Relaxed structures from a DFT study of the La adatom on La-terminated C15 Al2La(331)

They can include metastable forms and reference structures, such as a clean host or a free molecule. Learned potentials proposed many of the starting structures, and made any amorphous part.

A slab (Al69La34), relaxed in r2SCAN with the first 45 atoms held:
103
Lattice="8.6276 12.5356 0 -8.6276 12.5356 0 0 0 25" pbc="T T F"
Al 0 3.299 6.5
Al -4.314 9.567 6.5
Al -1.438 9.567 6.5
Al 1.438 9.567 6.5
Al 4.314 9.567 6.5
Al -2.876 15.834 6.5
Al 2.876 15.834 6.5
Al -1.438 22.102 6.5
Al 1.438 22.102 6.5
La 0 0 7.2
La -2.876 12.536 7.2
La 2.876 12.536 7.2
Al -2.876 7.257 7.433
Al 2.876 7.257 7.433
Al 0 19.793 7.433
La -5.752 14.515 7.666
La 0 14.515 7.666
La 5.752 14.515 7.666
Al -1.438 4.948 8.366
Al 1.438 4.948 8.366
Al -5.752 11.216 8.366
Al 0 11.216 8.366
Al 5.752 11.216 8.366
Al -4.314 17.484 8.366
Al -1.438 17.484 8.366
Al 1.438 17.484 8.366
Al 4.314 17.484 8.366
La 0 7.917 9.066
La -2.876 20.453 9.066
La 2.876 20.453 9.066
Al 0 2.639 9.299
Al -2.876 15.175 9.299
Al 2.876 15.175 9.299
La -2.876 9.896 9.532
La 2.876 9.896 9.532
La 0 22.432 9.532
Al -2.876 6.598 10.232
Al 2.876 6.598 10.232
Al -7.19 12.865 10.232
Al -4.314 12.865 10.232
Al -1.438 12.865 10.232
Al 1.438 12.865 10.232
Al 4.314 12.866 10.232
Al 7.19 12.866 10.232
Al 0 19.133 10.232
La -5.745 15.831 10.891
La -0.01 15.839 10.909
La 5.748 15.786 10.916
Al 0.001 10.549 11.172
Al -5.763 10.566 11.179
Al 5.755 10.59 11.232
La 0.035 5.366 11.37
La -2.871 17.897 11.421
La 2.872 17.878 11.392
Al 0.008 2.01 12.03
Al 2.871 14.543 12.02
Al -2.89 14.59 12.055
Al -4.316 8.259 12.186
Al -1.426 8.25 12.196
Al 1.437 8.271 12.188
Al 4.343 8.301 12.243
Al -1.449 20.826 12.202
Al 1.455 20.803 12.163
La -2.87 11.206 12.715
La 2.851 11.229 12.748
La -0.015 23.76 12.866
Al -2.864 5.979 13.055
Al 2.897 6.033 13.065
La -0.085 13.341 13.126
Al 0.003 18.543 13.061
La -5.705 13.344 13.159
La 5.739 13.387 13.425
Al -1.386 3.752 13.743
Al 1.477 3.703 13.914
Al 4.263 16.233 13.871
Al -1.446 16.255 13.948
Al -5.708 9.98 14.007
Al -0.037 9.952 14.021
Al -4.313 16.247 13.957
Al 1.43 16.238 13.981
Al 5.748 10.026 14.208
Al 2.641 13.865 14.652
Al 0.218 1.384 14.751
La -0.012 6.46 14.824
Al -2.893 13.939 14.816
La 2.909 19.024 14.789
La -2.857 19.092 14.849
La 0.1 21.196 15.106
La -2.88 8.707 15.16
La 2.826 8.735 15.205
Al -2.883 5.155 15.743
Al 2.888 5.332 15.693
Al -1.489 11.731 15.702
Al 1.276 11.731 15.688
Al -4.268 11.765 15.702
Al 0.028 17.846 15.723
Al -7.016 11.697 15.78
Al 3.988 11.861 15.861
Al -1.427 2.786 16.238
La -0.08 14.682 16.434
La -5.819 14.726 16.483
La 7.105 12.096 16.623
La 4.195 15.126 16.904

A slab (Al69La34), relaxed in r2SCAN with the first 45 atoms held:
103
Lattice="8.6276 12.5356 0 -8.6276 12.5356 0 0 0 25" pbc="T T F"
Al 0 3.299 6.5
Al -4.314 9.567 6.5
Al -1.438 9.567 6.5
Al 1.438 9.567 6.5
Al 4.314 9.567 6.5
Al -2.876 15.834 6.5
Al 2.876 15.834 6.5
Al -1.438 22.102 6.5
Al 1.438 22.102 6.5
La 0 0 7.2
La -2.876 12.536 7.2
La 2.876 12.536 7.2
Al -2.876 7.257 7.433
Al 2.876 7.257 7.433
Al 0 19.793 7.433
La -5.752 14.515 7.666
La 0 14.515 7.666
La 5.752 14.515 7.666
Al -1.438 4.948 8.366
Al 1.438 4.948 8.366
Al -5.752 11.216 8.366
Al 0 11.216 8.366
Al 5.752 11.216 8.366
Al -4.314 17.484 8.366
Al -1.438 17.484 8.366
Al 1.438 17.484 8.366
Al 4.314 17.484 8.366
La 0 7.917 9.066
La -2.876 20.453 9.066
La 2.876 20.453 9.066
Al 0 2.639 9.299
Al -2.876 15.175 9.299
Al 2.876 15.175 9.299
La -2.876 9.896 9.532
La 2.876 9.896 9.532
La 0 22.432 9.532
Al -2.876 6.598 10.232
Al 2.876 6.598 10.232
Al -7.19 12.865 10.232
Al -4.314 12.865 10.232
Al -1.438 12.865 10.232
Al 1.438 12.865 10.232
Al 4.314 12.866 10.232
Al 7.19 12.866 10.232
Al 0 19.133 10.232
La -5.748 15.803 10.911
La -0.011 15.825 10.921
La 5.747 15.817 10.899
Al -5.744 10.57 11.204
Al -0.011 10.57 11.172
Al 5.757 10.561 11.184
La 0.006 5.32 11.387
La -2.868 17.868 11.421
La 2.863 17.879 11.412
Al 0 2.025 12.04
Al -1.413 8.254 12.122
Al -2.878 14.554 12.106
Al 2.861 14.566 12.067
Al -4.318 8.254 12.165
Al 1.431 8.26 12.159
Al 4.33 8.259 12.173
Al -1.441 20.797 12.194
Al 1.46 20.811 12.227
La 2.885 11.217 12.717
La -0.015 23.763 12.711
La -2.879 11.205 12.843
Al -2.879 5.987 13.023
Al 2.877 6.006 13.031
Al 0.001 18.538 13.076
La -0.019 13.335 13.187
La 5.731 13.349 13.167
La -5.734 13.33 13.261
Al -1.453 3.702 13.927
Al 1.431 3.715 13.894
Al 0.058 9.991 13.978
Al 5.75 9.982 14.05
Al -4.339 16.242 13.962
Al -1.466 16.192 13.998
Al 1.423 16.225 13.956
Al 4.307 16.224 13.956
Al -5.733 9.938 14.091
Al -0.058 1.435 14.759
La -0.017 6.534 14.77
Al 2.873 13.94 14.815
La -2.886 19.05 14.823
La 2.881 19.072 14.836
Al -2.911 13.932 14.983
La -2.743 8.627 15.051
La 2.881 8.747 15.128
La -0.016 21.237 15.193
Al -7.319 11.787 15.637
Al -2.871 5.316 15.671
Al 2.847 5.381 15.66
Al 1.492 11.768 15.702
Al 4.281 11.772 15.686
Al 7.104 11.773 15.704
Al -0.005 17.843 15.706
Al -1.266 11.687 15.789
La 0.009 14.69 16.49
La 5.846 14.682 16.538
La -4.354 11.514 16.592
La -6.002 14.888 16.556
Al -0.017 0.672 17.433

A slab (Al69La34), relaxed in r2SCAN with the first 45 atoms held:
103
Lattice="8.6276 12.5356 0 -8.6276 12.5356 0 0 0 25" pbc="T T F"
Al 0 3.299 6.5
Al -4.314 9.567 6.5
Al -1.438 9.567 6.5
Al 1.438 9.567 6.5
Al 4.314 9.567 6.5
Al -2.876 15.834 6.5
Al 2.876 15.834 6.5
Al -1.438 22.102 6.5
Al 1.438 22.102 6.5
La 0 0 7.2
La -2.876 12.536 7.2
La 2.876 12.536 7.2
Al -2.876 7.257 7.433
Al 2.876 7.257 7.433
Al 0 19.793 7.433
La -5.752 14.515 7.666
La 0 14.515 7.666
La 5.752 14.515 7.666
Al -1.438 4.948 8.366
Al 1.438 4.948 8.366
Al -5.752 11.216 8.366
Al 0 11.216 8.366
Al 5.752 11.216 8.366
Al -4.314 17.484 8.366
Al -1.438 17.484 8.366
Al 1.438 17.484 8.366
Al 4.314 17.484 8.366
La 0 7.917 9.066
La -2.876 20.453 9.066
La 2.876 20.453 9.066
Al 0 2.639 9.299
Al -2.876 15.175 9.299
Al 2.876 15.175 9.299
La -2.876 9.896 9.532
La 2.876 9.896 9.532
La 0 22.432 9.532
Al -2.876 6.598 10.232
Al 2.876 6.598 10.232
Al -7.19 12.865 10.232
Al -4.314 12.865 10.232
Al -1.438 12.865 10.232
Al 1.438 12.865 10.232
Al 4.314 12.866 10.232
Al 7.19 12.866 10.232
Al 0 19.133 10.232
La -5.752 15.809 10.909
La -0.013 15.818 10.912
La 5.75 15.821 10.9
Al -5.748 10.571 11.182
Al -0.01 10.577 11.187
Al 5.763 10.566 11.184
La 0.007 5.333 11.395
La -2.872 17.863 11.414
La 2.868 17.878 11.403
Al 0.01 2.03 12.069
Al -4.314 8.253 12.133
Al -1.411 8.262 12.13
Al -2.898 14.549 12.083
Al 2.861 14.57 12.06
Al 1.434 8.269 12.177
Al 4.331 8.266 12.176
Al -1.441 20.813 12.183
Al 1.45 20.811 12.178
La 2.88 11.229 12.736
La -2.879 11.213 12.821
La 0.004 23.784 12.781
Al -2.879 5.983 13.017
Al 2.878 6.009 13.042
La 5.726 13.371 13.147
Al 0.001 18.557 13.052
La -0.014 13.355 13.206
La -5.783 13.288 13.302
Al -1.456 3.709 13.935
Al 1.452 3.701 13.935
Al -4.33 16.232 13.938
Al 4.285 16.241 13.937
Al -5.721 9.904 13.969
Al 0.032 10.01 14.038
Al 5.742 10.003 14.027
Al -1.435 16.243 13.963
Al 1.419 16.252 13.952
Al -0.088 1.488 14.821
La -0.016 6.525 14.786
Al 2.857 13.942 14.808
La -2.88 19.075 14.815
La 2.884 19.11 14.812
Al -2.881 13.957 14.852
La -2.789 8.594 15.028
La 2.879 8.75 15.141
La 0.011 21.313 15.172
Al -2.89 5.312 15.67
Al 2.866 5.36 15.674
Al 1.452 11.781 15.699
Al 4.275 11.781 15.717
Al 7.047 11.79 15.717
Al 0.005 17.915 15.682
Al -1.388 11.769 15.816
Al -7.521 11.933 15.908
La 5.695 14.732 16.447
La -5.691 14.817 16.579
La 0.026 14.778 16.56
La -4.645 11.099 16.666
Al -2.779 13.468 17.422

A slab (Al69La34), relaxed in r2SCAN with the first 45 atoms held:
103
Lattice="8.6276 12.5356 0 -8.6276 12.5356 0 0 0 25" pbc="T T F"
Al 0 3.299 6.5
Al -4.314 9.567 6.5
Al -1.438 9.567 6.5
Al 1.438 9.567 6.5
Al 4.314 9.567 6.5
Al -2.876 15.834 6.5
Al 2.876 15.834 6.5
Al -1.438 22.102 6.5
Al 1.438 22.102 6.5
La 0 0 7.2
La -2.876 12.536 7.2
La 2.876 12.536 7.2
Al -2.876 7.257 7.433
Al 2.876 7.257 7.433
Al 0 19.793 7.433
La -5.752 14.515 7.666
La 0 14.515 7.666
La 5.752 14.515 7.666
Al -1.438 4.948 8.366
Al 1.438 4.948 8.366
Al -5.752 11.216 8.366
Al 0 11.216 8.366
Al 5.752 11.216 8.366
Al -4.314 17.484 8.366
Al -1.438 17.484 8.366
Al 1.438 17.484 8.366
Al 4.314 17.484 8.366
La 0 7.917 9.066
La -2.876 20.453 9.066
La 2.876 20.453 9.066
Al 0 2.639 9.299
Al -2.876 15.175 9.299
Al 2.876 15.175 9.299
La -2.876 9.896 9.532
La 2.876 9.896 9.532
La 0 22.432 9.532
Al -2.876 6.598 10.232
Al 2.876 6.598 10.232
Al -7.19 12.865 10.232
Al -4.314 12.865 10.232
Al -1.438 12.865 10.232
Al 1.438 12.865 10.232
Al 4.314 12.866 10.232
Al 7.19 12.866 10.232
Al 0 19.133 10.232
La -5.752 15.809 10.908
La -0.001 15.823 10.894
La 5.753 15.824 10.895
Al -5.75 10.566 11.21
Al -0.006 10.561 11.175
Al 5.757 10.56 11.175
La 0.004 5.322 11.416
La -2.88 17.857 11.416
La 2.876 17.88 11.422
Al 0.017 2.007 12.066
Al -2.895 14.543 12.066
Al 2.876 14.573 12.05
Al -4.306 8.268 12.161
Al -1.421 8.261 12.168
Al 1.43 8.252 12.178
Al 4.323 8.252 12.178
Al -1.455 20.796 12.167
Al 1.431 20.803 12.162
La 2.876 11.226 12.714
La -2.859 11.227 12.785
La -0.017 23.762 12.783
Al -2.872 6 13.037
Al -0.004 18.536 13.037
Al 2.876 5.986 13.06
La 0.029 13.364 13.149
La 5.722 13.364 13.15
La -5.753 13.244 13.358
Al -1.456 3.703 13.94
Al 1.45 3.672 13.94
Al -4.328 16.207 13.938
Al -1.42 16.238 13.941
Al 1.44 16.242 13.933
Al 4.312 16.242 13.933
Al -5.751 9.856 13.998
Al 0.044 9.981 14
Al 5.709 9.98 13.999
Al -0.092 1.463 14.82
La -0.004 6.513 14.801
Al 2.876 13.947 14.8
Al -2.782 13.998 14.822
La -2.874 19.048 14.802
La 2.875 19.122 14.805
La -2.823 8.721 15.149
La 2.876 8.722 15.142
La -0.052 21.255 15.148
Al -2.882 5.322 15.683
Al 2.876 5.3 15.697
Al -1.214 11.754 15.689
Al 1.495 11.768 15.7
Al 4.259 11.768 15.7
Al 6.968 11.754 15.689
Al 0.005 17.858 15.683
Al -7.621 11.909 15.919
Al -3.882 11.91 15.925
La 0.066 14.729 16.447
La 5.686 14.728 16.446
La -5.748 14.678 16.466
La -5.751 9.932 17.128

A slab (Al69La34), relaxed in r2SCAN with the first 45 atoms held:
103
Lattice="8.6276 12.5356 0 -8.6276 12.5356 0 0 0 25" pbc="T T F"
Al 0 3.299 6.5
Al -4.314 9.567 6.5
Al -1.438 9.567 6.5
Al 1.438 9.567 6.5
Al 4.314 9.567 6.5
Al -2.876 15.834 6.5
Al 2.876 15.834 6.5
Al -1.438 22.102 6.5
Al 1.438 22.102 6.5
La 0 0 7.2
La -2.876 12.536 7.2
La 2.876 12.536 7.2
Al -2.876 7.257 7.433
Al 2.876 7.257 7.433
Al 0 19.793 7.433
La -5.752 14.515 7.666
La 0 14.515 7.666
La 5.752 14.515 7.666
Al -1.438 4.948 8.366
Al 1.438 4.948 8.366
Al -5.752 11.216 8.366
Al 0 11.216 8.366
Al 5.752 11.216 8.366
Al -4.314 17.484 8.366
Al -1.438 17.484 8.366
Al 1.438 17.484 8.366
Al 4.314 17.484 8.366
La 0 7.917 9.066
La -2.876 20.453 9.066
La 2.876 20.453 9.066
Al 0 2.639 9.299
Al -2.876 15.175 9.299
Al 2.876 15.175 9.299
La -2.876 9.896 9.532
La 2.876 9.896 9.532
La 0 22.432 9.532
Al -2.876 6.598 10.232
Al 2.876 6.598 10.232
Al -7.19 12.865 10.232
Al -4.314 12.865 10.232
Al -1.438 12.865 10.232
Al 1.438 12.865 10.232
Al 4.314 12.866 10.232
Al 7.19 12.866 10.232
Al 0 19.133 10.232
La -5.753 15.825 10.916
La 0.006 15.835 10.935
La 5.749 15.796 10.961
Al -5.77 10.577 11.166
Al 0.003 10.552 11.168
Al 5.75 10.583 11.228
La 2.874 17.885 11.349
La 0.017 5.335 11.394
La -2.868 17.878 11.423
Al 2.879 14.553 12.047
Al 0.001 2.008 12.085
Al -4.31 8.288 12.129
Al -2.884 14.573 12.062
Al 1.442 20.817 12.119
Al 1.435 8.248 12.165
Al -1.422 8.256 12.166
Al 4.343 8.272 12.243
Al -1.448 20.799 12.199
La -2.864 11.211 12.707
La 2.837 11.214 12.723
La -0.024 23.753 12.853
Al -2.851 6.022 13.005
Al 2.9 5.988 13.06
La -0.065 13.315 13.135
Al -0.007 18.515 13.065
La -5.737 13.328 13.167
La 5.731 13.353 13.394
Al 4.293 16.254 13.872
Al -1.432 3.723 13.956
Al 1.438 3.667 13.964
Al -0.033 9.944 14.02
Al -5.706 10.014 13.973
Al -4.294 16.222 13.959
Al -1.42 16.226 13.989
Al 1.445 16.213 13.956
Al 5.77 9.949 14.164
La 2.877 19.159 14.618
Al 2.747 13.908 14.741
Al 0.085 1.398 14.837
La 0.006 6.502 14.802
Al -2.877 13.91 14.806
La -2.84 19.061 14.864
La -2.888 8.729 15.143
La 0.151 21.177 15.091
La 2.774 8.602 15.167
Al -2.942 5.378 15.631
Al 4.054 11.529 15.637
Al 2.897 5.285 15.694
Al -1.491 11.711 15.682
Al 1.314 11.714 15.676
Al -4.287 11.751 15.69
Al -7.065 11.695 15.805
Al 0.136 17.796 15.772
La 0.022 14.561 16.526
La -5.74 14.677 16.462
La 7.06 11.87 16.572
La 3.093 16.343 16.796
Al 3.015 13.218 17.331
